Relaxed crystal structures

Ti5Si4 (Pnma), relaxed in r2SCAN:
{"group": "Pnma", "cell": {"a": 6.488, "b": 12.638, "c": 6.62}, "sites": [["Ti", "4c", 0.1643, 0.25, 0.0039], ["Ti", "8d", 0.0019, 0.0958, 0.6768], ["Ti", "8d", 0.1594, 0.6261, 0.8271], ["Si", "4c", 0.0397, 0.25, 0.3926], ["Si", "4c", 0.2997, 0.25, 0.6426], ["Si", "8d", 0.1743, 0.0381, 0.0339]]}

V5Si3 (I4/mcm), relaxed in r2SCAN:
{"group": "I4/mcm", "cell": {"a": 9.351, "c": 4.697}, "sites": [["V", "4b", 0, 0.5, 0.25], ["V", "16k", 0.0745, 0.2246, 0], ["Si", "4a", 0, 0, 0.25], ["Si", "8h", 0.1659, 0.6659, 0]]}

Ta2Si (I4/mcm), relaxed in r2SCAN:
{"group": "I4/mcm", "cell": {"a": 6.169, "c": 5.048}, "sites": [["Ta", "8h", 0.1636, 0.6636, 0], ["Si", "4a", 0, 0, 0.25]]}
